Relaxed surfaces of Hf5Pt5Ni21Te10 (I4)

Miller indices refer to the conventional cell with roughly a = 8.7 Å, c = 19.0 Å. A slab's termination, or an adsorbate's site, needn't be the most stable one. Unless it was free, the lattice is the bulk crystal's, which may come from another functional.

A (001) slab (10 Hf, 42 Ni, 10 Pt and 20 Te atoms), relaxed in r2SCAN with the first 31 atoms held:
82
Lattice="8.561 0 0 0 8.561 0 0 0 32.0528" pbc="T T F"
Ni 4.28 0 12.879
Ni 6.836 0.855 12.869
Ni 0.855 1.725 12.869
Ni 3.4 2.573 12.87
Ni 5.988 3.4 12.87
Ni 0 4.28 12.879
Ni 2.573 5.161 12.87
Ni 5.161 5.988 12.87
Ni 7.706 6.836 12.869
Ni 1.725 7.706 12.869
Te 2.547 0.853 14.529
Te 7.708 2.547 14.529
Te 4.28 4.28 14.482
Te 0.853 6.014 14.529
Te 6.014 7.708 14.529
Ni 0 0 14.757
Te 0 0 17.295
Te 5.133 1.715 17.325
Te 1.715 3.428 17.325
Te 6.846 5.133 17.325
Te 3.428 6.846 17.325
Ni 4.28 0 18.939
Ni 6.852 0.866 18.927
Ni 0.866 1.709 18.927
Ni 3.427 2.574 18.946
Ni 5.987 3.427 18.946
Ni 0 4.28 18.939
Ni 2.574 5.134 18.946
Ni 5.134 5.987 18.946
Ni 7.695 6.852 18.927
Ni 1.709 7.695 18.927
Te 2.568 0.855 7.522
Te 7.706 2.568 7.522
Te 4.28 4.28 7.518
Te 0.855 5.993 7.522
Te 5.993 7.706 7.522
Ni 4.28 0 9.141
Ni 6.853 0.854 9.145
Ni 0.854 1.708 9.145
Ni 3.418 2.572 9.141
Ni 5.989 3.418 9.141
Ni 0 4.28 9.141
Ni 2.572 5.143 9.141
Ni 5.143 5.989 9.141
Ni 7.707 6.853 9.145
Ni 1.708 7.707 9.145
Hf 0 0 11.021
Pt 2.567 0.859 11.006
Hf 5.131 1.709 11.01
Pt 7.702 2.567 11.006
Hf 1.709 3.43 11.01
Pt 4.28 4.28 11.009
Hf 6.852 5.131 11.01
Pt 0.859 5.994 11.006
Hf 3.43 6.852 11.01
Pt 5.994 7.702 11.006
Pt 0 0 20.801
Hf 2.565 0.841 20.791
Pt 5.14 1.715 20.798
Hf 7.72 2.565 20.791
Pt 1.715 3.421 20.798
Pt 6.846 5.14 20.798
Hf 0.841 5.996 20.791
Pt 3.421 6.846 20.798
Hf 5.996 7.72 20.791
Hf 4.28 4.28 20.883
Ni 3.381 2.465 22.648
Ni 6.096 3.381 22.648
Ni 2.465 5.18 22.648
Ni 5.18 6.096 22.648
Ni 4.28 0 22.679
Ni 6.854 0.868 22.671
Ni 0.868 1.707 22.671
Ni 0 4.28 22.679
Ni 7.693 6.854 22.671
Ni 1.707 7.693 22.671
Ni 4.28 4.28 24.1
Te 0 0 24.29
Te 5.128 1.754 24.33
Te 1.754 3.433 24.33
Te 6.807 5.128 24.33
Te 3.433 6.807 24.33

A (213) slab (20 Hf, 84 Ni, 20 Pt and 40 Te atoms), relaxed in r2SCAN with the first 70 atoms held:
164
Lattice="11.5151 0 0 3.1824 18.8765 0 0 0 29.0432" pbc="T T F"
Ni 3.181 9.17 11.809
Pt 12.785 11.05 11.85
Ni 10.885 12.915 11.909
Ni 2.544 6.545 12.118
Te 9.19 14.753 12.074
Hf 12.155 8.432 12.18
Ni 10.25 10.313 12.239
Te 3.623 2.086 12.319
Ni 1.89 3.932 12.478
Pt 11.51 5.825 12.512
Ni 9.603 7.707 12.55
Te 7.917 9.541 12.738
Ni 1.258 1.346 12.805
Ni 6.37 18.339 12.759
Hf 10.876 3.215 12.852
Ni 8.959 5.097 12.892
Te 5.546 15.781 12.968
Ni 3.804 17.595 13.13
Pt 10.235 0.6 13.175
Ni 8.335 2.477 13.222
Te 6.642 4.314 13.4
Ni 3.181 14.994 13.461
Hf 12.786 16.863 13.508
Ni 10.874 18.737 13.54
Te 4.257 10.549 13.652
Ni 2.541 12.397 13.781
Pt 12.145 14.262 13.837
Ni 10.23 16.128 13.883
Te 8.529 17.975 14.043
Ni 1.905 9.768 14.106
Hf 11.528 11.646 14.174
Ni 9.616 13.516 14.214
Te 2.953 5.326 14.271
Ni 1.274 7.182 14.434
Pt 10.875 9.036 14.49
Ni 8.982 10.914 14.543
Te 7.283 12.751 14.714
Ni 12.135 4.57 14.794
Hf 10.244 6.433 14.826
Te 1.73 0.09 14.938
Ni 8.335 8.301 14.874
Ni 11.514 1.942 15.112
Pt 9.602 3.821 15.153
Ni 7.702 5.686 15.212
Te 6.008 7.525 15.377
Ni 14.059 18.193 15.421
Hf 8.972 1.204 15.482
Ni 7.068 3.084 15.542
Te 3.623 13.734 15.622
Ni 13.405 15.58 15.781
Pt 11.51 17.473 15.815
Ni 6.421 0.478 15.852
Te 4.734 2.312 16.041
Ni 3.187 11.111 16.062
Ni 12.773 12.994 16.108
Hf 10.876 14.863 16.154
Ni 8.959 16.745 16.195
Te 2.364 8.553 16.271
Ni 12.137 10.366 16.433
Pt 10.235 12.248 16.478
Ni 8.335 14.125 16.525
Te 6.642 15.962 16.703
Ni 11.514 7.765 16.763
Hf 9.604 9.634 16.811
Ni 7.691 11.509 16.843
Te 1.074 3.32 16.955
Ni 10.873 5.168 17.084
Pt 8.962 7.033 17.14
Ni 7.047 8.899 17.186
Te 5.346 10.747 17.346
Te 3.748 1.399 6.111
Hf 3.045 7.287 7.64
Te 5.908 7.87 7.689
Ni 4.917 5.49 7.779
Ni 12.681 8.945 7.785
Ni 4.322 3.014 7.866
Pt 2.455 4.723 7.873
Ni 12.087 6.447 7.999
Hf 1.834 2.089 8.146
Te 10.345 8.238 8.052
Ni 3.729 0.358 8.323
Ni 11.524 3.956 8.291
Ni 6.28 16.828 8.478
Pt 4.379 18.361 8.539
Ni 10.895 1.256 8.647
Te 9.249 3.081 8.681
Hf 3.739 15.729 8.846
Ni 13.485 17.61 8.96
Pt 3.294 13.067 9.269
Ni 12.892 14.838 9.273
Te 11.235 16.675 9.32
Hf 2.493 10.459 9.434
Ni 5.871 14.755 9.399
Ni 4.912 10.666 9.5
Ni 4.365 8.418 9.587
Ni 12.278 12.386 9.591
Te 5.54 4.041 9.734
Ni 6.264 6.476 9.785
Ni 3.752 5.944 9.903
Pt 1.867 7.841 9.933
Ni 11.491 9.704 9.907
Te 9.945 11.624 10.006
Ni 3.162 3.335 10.172
Hf 1.241 5.208 10.177
Ni 10.831 7.103 10.25
Te 7.47 17.858 10.332
Ni 2.538 0.807 10.49
Te 6.034 12.567 10.512
Pt 0.619 2.622 10.561
Ni 10.197 4.469 10.585
Te 8.508 6.319 10.755
Ni 5.151 16.895 10.767
Hf 3.216 18.865 10.843
Ni 9.61 1.868 10.905
Pt 14.066 16.275 11.216
Ni 12.165 18.129 11.224
Ni 4.427 14.42 11.257
Te 7.288 1.091 11.412
Ni 3.827 11.721 11.502
Hf 13.457 13.641 11.498
Ni 11.529 15.52 11.567
Te 4.908 7.318 11.755
Ni 10.24 2.56 17.425
Hf 8.314 4.443 17.48
Ni 6.449 6.323 17.512
Te 2.925 16.969 17.61
Ni 12.814 18.854 17.746
Pt 7.706 1.853 17.762
Ni 5.76 3.701 17.85
Te 4.095 5.657 17.931
Ni 5.159 1.074 18.124
Ni 12.141 16.203 18.12
Hf 10.244 18.115 18.111
Te 13.198 11.679 18.302
Ni 11.554 13.548 18.337
Ni 7.763 17.27 18.444
Pt 9.65 15.473 18.463
Ni 10.863 10.9 18.679
Ni 7.183 14.681 18.752
Hf 9.019 12.839 18.853
Te 11.969 6.57 18.963
Ni 10.245 8.404 19.007
Pt 8.422 10.226 19.097
Ni 6.551 12.037 19.082
Ni 11.659 3.889 19.293
Ni 9.668 5.755 19.337
Ni 5.939 9.522 19.418
Hf 7.764 7.657 19.522
Te 10.664 1.363 19.652
Ni 9.002 3.173 19.685
Ni 5.28 6.899 19.703
Pt 7.041 5.012 19.791
Ni 8.293 0.604 19.994
Ni 3.897 1.957 19.974
Ni 4.541 4.381 19.954
Te 6.341 18.505 19.99
Hf 6.416 2.41 20.077
Ni 10.844 17.189 20.315
Te 11.66 14.921 20.353
Pt 8.95 18.779 20.358
Te 2.303 3.659 20.622
Te 7.153 13.519 20.919
Te 9.039 4.825 21.517
Te 5.885 8.369 21.571

A (112) slab (10 Hf, 42 Ni, 10 Pt and 20 Te atoms), relaxed in r2SCAN with the first 38 atoms held:
82
Lattice="11.5151 0 0 0 12.107 0 0 0 27.5806" pbc="T T F"
Te 3.459 10.896 11.624
Ni 9.607 1.83 11.836
Ni 9.59 7.878 11.861
Ni 5.153 3.027 11.954
Ni 5.153 9.08 11.954
Te 11.286 0 12.186
Ni 0.005 6.054 12.33
Hf 7.062 1.216 12.418
Pt 7.053 7.261 12.42
Te 2.825 2.417 12.65
Ni 8.955 5.438 12.89
Ni 8.953 11.522 12.895
Ni 4.52 0.603 12.993
Ni 4.509 6.65 12.973
Te 10.696 3.65 13.229
Pt 6.42 10.9 13.444
Hf 6.422 4.837 13.453
Te 2.164 6.054 13.665
Ni 8.331 3.027 13.918
Ni 8.331 9.08 13.918
Ni 3.865 4.233 14.015
Ni 3.885 10.297 14.02
Te 10.062 7.251 14.255
Pt 5.78 2.425 14.48
Hf 5.79 8.471 14.475
Te 1.552 9.69 14.71
Ni 7.691 0.615 14.935
Ni 7.694 6.639 14.931
Ni 3.251 1.81 15.045
Ni 3.238 7.874 15.029
Te 9.407 10.909 15.315
Hf 5.163 0 15.518
Pt 5.145 6.054 15.507
Te 0.918 1.211 15.736
Ni 7.04 4.224 15.99
Ni 7.055 10.282 15.964
Ni 2.595 5.457 16.071
Ni 2.617 11.504 16.072
Te 7.455 6.671 7.709
Te 7.263 0.373 8.027
Ni 9.255 5.043 8.296
Te 11.431 3.986 8.716
Ni 7.006 4.34 8.966
Ni 7.141 10.187 9.062
Hf 8.93 2.586 9.32
Pt 9.029 8.441 9.402
Te 4.697 3.595 9.544
Ni 10.821 6.291 9.797
Ni 6.452 1.87 9.896
Ni 6.46 7.852 9.869
Pt 8.4 0.026 10.405
Hf 8.362 6.069 10.419
Te 4.135 7.291 10.557
Te 0.264 8.299 10.719
Ni 10.182 4.251 10.909
Ni 5.816 11.515 10.933
Ni 5.764 5.438 10.96
Ni 10.195 10.243 10.96
Pt 7.684 3.625 11.423
Hf 7.718 9.686 11.399
Te 8.775 2.388 16.354
Hf 4.509 3.669 16.531
Pt 4.529 9.674 16.493
Ni 6.409 1.885 16.981
Ni 2.001 3.016 17.038
Ni 6.384 7.858 17.026
Ni 2.184 9.113 17.073
Ni 7.999 0.014 17.36
Te 8.059 6.049 17.381
Pt 3.905 1.264 17.502
Hf 3.846 7.133 17.619
Te 0.842 5.063 17.821
Ni 5.757 5.397 18.031
Ni 1.603 0.695 18.055
Ni 5.688 11.482 18.121
Te 7.465 9.722 18.433
Pt 3.354 4.719 18.612
Hf 3.238 10.925 18.566
Ni 5.041 9.11 18.849
Ni 5.228 3.083 18.923
Te 6.85 1.246 19.438
Ni 4.426 0.739 19.804

A (112) slab (15 Hf, 63 Ni, 15 Pt and 30 Te atoms), relaxed in r2SCAN with the first 36 atoms held:
123
Lattice="11.5151 0 0 0 12.107 0 0 0 32.7302" pbc="T T F"
Te 10.062 7.251 14.255
Pt 5.78 2.425 14.48
Hf 5.79 8.471 14.475
Te 1.552 9.69 14.71
Ni 7.691 0.615 14.935
Ni 7.694 6.639 14.931
Ni 3.251 1.81 15.045
Ni 3.238 7.874 15.029
Te 9.407 10.909 15.315
Hf 5.163 0 15.518
Pt 5.145 6.054 15.507
Te 0.918 1.211 15.736
Ni 7.04 4.224 15.99
Ni 7.055 10.282 15.964
Ni 2.595 5.457 16.071
Ni 2.617 11.504 16.072
Te 8.773 2.404 16.341
Hf 4.511 3.636 16.545
Pt 4.51 9.682 16.534
Te 0.277 4.842 16.773
Ni 6.408 1.825 17.011
Ni 6.425 7.883 16.985
Ni 1.971 3.027 17.103
Ni 1.971 9.08 17.103
Te 8.104 6.054 17.335
Ni 8.337 0 17.48
Pt 3.871 1.207 17.57
Hf 3.879 7.27 17.567
Te 11.158 8.47 17.799
Ni 5.77 5.468 18.044
Ni 5.772 11.492 18.04
Ni 1.326 0.596 18.123
Ni 1.338 6.656 18.142
Te 7.514 9.703 18.379
Pt 3.238 4.846 18.594
Hf 3.239 10.891 18.603
Te 7.447 6.633 7.738
Te 7.344 0.381 8.03
Ni 9.264 5.04 8.313
Te 11.448 3.979 8.747
Ni 7.018 4.33 8.992
Ni 7.228 10.194 9.066
Hf 8.966 2.612 9.354
Pt 9.014 8.355 9.396
Te 4.721 3.553 9.539
Ni 10.815 6.277 9.777
Ni 6.501 1.844 9.907
Ni 6.471 7.84 9.885
Pt 8.491 0.025 10.416
Hf 8.367 6.041 10.473
Te 4.141 7.292 10.529
Te 0.299 8.215 10.787
Ni 10.179 10.098 10.85
Ni 5.911 11.517 10.906
Ni 10.206 4.264 10.973
Ni 5.749 5.423 10.969
Hf 7.743 9.67 11.416
Pt 7.671 3.627 11.46
Te 3.564 10.93 11.518
Te 11.154 0.039 11.677
Ni 9.591 1.912 11.868
Ni 5.165 2.975 11.942
Ni 9.587 7.87 11.933
Ni 5.204 9.092 11.884
Ni 11.442 6.137 12.324
Hf 7.108 1.17 12.423
Pt 7.035 7.246 12.462
Te 2.827 2.39 12.654
Ni 9.013 11.51 12.918
Ni 4.563 0.597 12.956
Ni 8.953 5.402 12.975
Ni 4.486 6.668 12.958
Te 10.739 3.633 13.3
Hf 6.383 4.833 13.477
Pt 6.431 10.883 13.467
Te 2.144 6.065 13.628
Ni 8.328 3.027 13.943
Ni 8.338 9.073 13.947
Ni 3.846 4.232 14.003
Ni 3.892 10.296 13.98
Te 10.495 0.037 18.758
Ni 5.151 3.02 19.071
Ni 5.166 9.082 19.063
Ni 0.68 10.305 19.122
Ni 0.667 4.266 19.193
Te 6.885 1.196 19.416
Hf 2.589 2.427 19.607
Pt 2.613 8.479 19.603
Ni 4.544 6.7 20.034
Ni 4.516 0.603 20.09
Te 9.844 3.633 20.051
Ni 0.031 1.792 20.236
Ni 0.078 7.903 20.188
Te 6.175 4.85 20.518
Pt 1.974 0.033 20.627
Hf 2.018 6.052 20.702
Ni 3.858 4.113 21.129
Te 9.27 7.382 21.082
Ni 3.924 10.301 21.096
Ni 10.937 11.439 21.072
Ni 10.947 5.489 21.319
Te 5.637 8.447 21.491
Pt 1.331 3.616 21.642
Hf 1.378 9.745 21.661
Ni 3.283 7.959 22.094
Ni 3.168 1.775 22.181
Ni 10.42 9.209 22.286
Ni 10.558 3.022 22.379
Te 4.9 0.011 22.528
Ni 4.763 6.015 22.464
Pt 0.787 7.354 22.649
Hf 0.594 0.968 22.762
Te 9.406 11.465 23.044
Ni 2.631 11.434 23.168
Ni 2.489 5.395 23.3
Ni 10.037 6.858 23.374
Te 4.198 3.596 23.632
Hf 0.059 4.908 23.768
Pt 0.324 10.683 23.88
Ni 1.748 2.993 23.987
Ni 2.205 9.12 24.051
Te 3.736 7.236 24.57
Ni 1.276 6.835 24.958

A (123) slab (20 Hf, 84 Ni, 20 Pt and 40 Te atoms), relaxed in r2SCAN with the first 72 atoms held:
164
Lattice="11.5151 0 0 -3.1824 18.8765 0 0 0 29.3067" pbc="T T F"
Hf 5.163 2.812 11.762
Hf 4.511 6.59 11.759
Hf 3.879 10.365 11.75
Hf 3.239 14.131 11.759
Hf 2.608 17.906 11.751
Te 9.407 1.604 11.894
Te 8.773 5.349 11.898
Te 8.104 9.131 11.859
Te 7.514 12.927 11.867
Te 6.88 16.672 11.872
Ni 0.056 17.483 12.447
Ni 2.617 2.383 12.46
Ni 1.971 6.156 12.462
Ni 1.338 9.932 12.471
Ni 0.683 13.703 12.464
Ni 7.055 1.178 12.689
Ni 6.408 4.975 12.7
Ni 5.77 8.762 12.701
Ni 5.149 12.516 12.7
Ni 4.512 16.267 12.689
Pt 4.51 0.756 13.401
Pt 3.871 4.533 13.407
Pt 3.238 8.313 13.399
Pt 2.598 12.09 13.405
Pt 1.962 15.861 13.403
Ni 8.337 3.347 13.65
Ni 1.971 0.332 14.113
Ni 1.326 4.096 14.106
Ni 0.703 7.89 14.117
Ni 0.069 11.653 14.117
Ni -0.588 15.442 14.108
Ni 4.509 10.473 14.336
Ni 3.242 18.025 14.326
Ni 5.772 2.908 14.356
Ni 5.149 6.692 14.351
Ni 3.858 14.233 14.367
Te 10.497 3.711 14.933
Te 9.885 7.495 14.947
Te 9.251 11.265 14.944
Te 7.976 18.812 14.949
Te 8.61 15.042 14.952
Hf 3.239 2.483 15.062
Hf 2.608 6.258 15.054
Hf 1.98 10.04 15.065
Hf 1.329 13.818 15.061
Hf 0.697 17.594 15.053
Te 7.514 1.28 15.17
Te 6.88 5.024 15.175
Te 6.225 8.833 15.197
Te 5.591 12.578 15.201
Te 4.921 16.36 15.162
Ni 0.056 5.835 15.75
Ni 0.683 2.055 15.767
Ni -0.566 9.612 15.763
Ni -1.212 13.385 15.764
Ni -1.845 17.16 15.774
Ni 5.149 0.868 16.003
Ni 4.512 4.619 15.992
Ni 3.873 8.406 15.992
Ni 3.226 12.203 16.003
Ni 2.588 15.991 16.004
Pt 2.598 0.442 16.708
Pt 1.962 4.213 16.706
Pt 1.328 7.985 16.704
Pt 0.688 11.762 16.709
Pt 0.055 15.542 16.702
Ni 5.155 10.576 16.952
Ni 0.069 0.005 17.419
Ni -0.588 3.794 17.411
Ni -1.212 7.561 17.416
Ni -1.856 11.325 17.408
Ni -2.479 15.119 17.42
Ni 5.957 0.996 7.684
Ni 5.319 4.771 7.679
Ni 4.693 8.567 7.682
Ni 4.062 12.363 7.681
Ni 3.448 16.087 7.681
Te 3.559 0.585 8.231
Te 2.923 4.377 8.223
Te 2.29 8.165 8.22
Te 1.658 11.94 8.225
Te 1.039 15.692 8.212
Hf 7.107 3.136 8.481
Hf 6.459 6.91 8.483
Hf 5.851 10.716 8.473
Hf 5.283 14.479 8.504
Hf 4.583 18.229 8.485
Ni 4.585 2.707 9.128
Ni 3.946 6.496 9.122
Ni 3.329 10.28 9.108
Ni 2.702 14.043 9.121
Ni 2.056 17.808 9.111
Ni 7.52 9.02 9.437
Ni 8.8 1.492 9.454
Ni 8.157 5.252 9.46
Ni 6.935 12.844 9.462
Ni 6.295 16.575 9.477
Pt 6.423 1.075 10.14
Pt 5.778 4.858 10.143
Pt 5.143 8.642 10.142
Pt 4.527 12.409 10.139
Pt 3.883 16.184 10.143
Ni 8.153 14.963 10.548
Ni 3.898 0.654 10.769
Ni 3.263 4.43 10.767
Ni 2.617 8.22 10.763
Ni 1.99 11.982 10.763
Ni 1.336 15.751 10.752
Ni 7.69 3.239 11.028
Ni 6.424 10.803 11.023
Ni 5.152 18.334 11.045
Ni 7.042 7.008 11.051
Ni 5.728 14.55 11.083
Te 1.573 0.271 11.63
Te 0.94 4.04 11.626
Te 0.302 7.816 11.63
Te -0.331 11.588 11.633
Te -1.03 15.358 11.564
Ni 1.363 17.701 17.564
Ni 3.854 2.591 17.666
Ni 3.228 6.378 17.654
Ni 2.6 10.137 17.669
Ni 1.973 13.918 17.657
Te 7.332 10.922 18.295
Hf 1.299 2.191 18.361
Hf 0.681 5.947 18.364
Hf 0.051 9.714 18.364
Hf -0.597 13.466 18.353
Hf -1.158 17.268 18.409
Te 5.555 0.909 18.541
Te 8.693 3.458 18.495
Te 4.864 4.704 18.511
Te 4.361 8.499 18.473
Te 3.655 12.25 18.515
Te 3.033 16.077 18.538
Te 6.177 18.467 18.539
Ni 10.359 1.755 18.947
Ni 9.068 9.326 18.93
Ni 8.421 13.038 18.857
Ni 9.732 5.571 18.959
Ni 7.876 16.824 18.962
Ni 3.192 0.653 19.289
Ni 2.544 4.331 19.332
Ni 1.998 8.106 19.274
Ni 1.312 11.86 19.315
Ni 0.707 15.541 19.261
Pt 0.694 0.126 19.92
Te 7.084 14.745 19.95
Pt 0.013 3.893 19.957
Te 8.351 7.277 19.98
Pt -0.54 7.698 19.974
Pt -1.205 11.446 19.955
Pt -1.828 15.19 19.971
Ni 1.504 17.731 20.077
Ni 1.989 2.251 20.839
Ni 1.375 6.074 20.828
Ni 0.762 9.839 20.832
Ni 0.138 13.634 20.822
Ni -0.79 17.339 20.976
Te 2.209 8.146 21.747
Te 3.472 0.521 21.783
Te 0.924 15.759 21.759
Te 1.28 4.106 22.253
Te 0.088 11.679 22.253
